Relaxed structures: P6/mmm YSi2(10-11) on Im-3m W(110)

2 cells of YSi2(10-11) on 6 of W(110), with [11-2-3] along [1-1-1]; the film is strained by +1.9% and −3.8% in the plane and +0.7% along its normal. The learned potential PET-MAD placed the film on the substrate, for up to three pairs of terminations. DFT then relaxed up to 6 Å on each side of the interface, with the rest of the substrate held and the rest of the film rigid, and the same atoms of each slab alone.

The strained slab of P6/mmm YSi2(10-11) alone (20 Si and 10 Y atoms), relaxed in r2SCAN+rVV10:
30
Lattice="5.4713 0 0 -2.7356 7.7376 0 0 0 25.6" pbc="T T F"
Si 3.817 1.397 6.952
Si 2.449 5.265 6.952
Y 0.994 0.273 7.706
Y -0.374 4.142 7.706
Si 2.289 2.988 7.797
Si 0.922 6.857 7.797
Si 1.069 2.431 9.735
Si -0.299 6.3 9.735
Y 3.773 1.268 10.184
Y 2.405 5.136 10.184
Si 1.026 0.187 10.593
Si -0.341 4.056 10.593
Si 3.775 3.317 12.354
Si 2.407 7.186 12.354
Y 1.033 2.22 12.792
Y -0.335 6.089 12.792
Si 3.763 1.122 13.234
Si 2.396 4.991 13.234
Si 2.353 0.47 14.983
Si 0.985 4.339 14.983
Y 3.719 3.259 15.412
Y 2.351 7.127 15.412
Si 0.949 2.125 15.832
Si -0.419 5.994 15.832
Si -0.322 1.579 17.757
Si -1.69 5.448 17.757
Y 2.402 0.458 17.91
Y 1.034 4.327 17.91
Si 3.703 3.223 18.643
Si 2.335 7.092 18.643
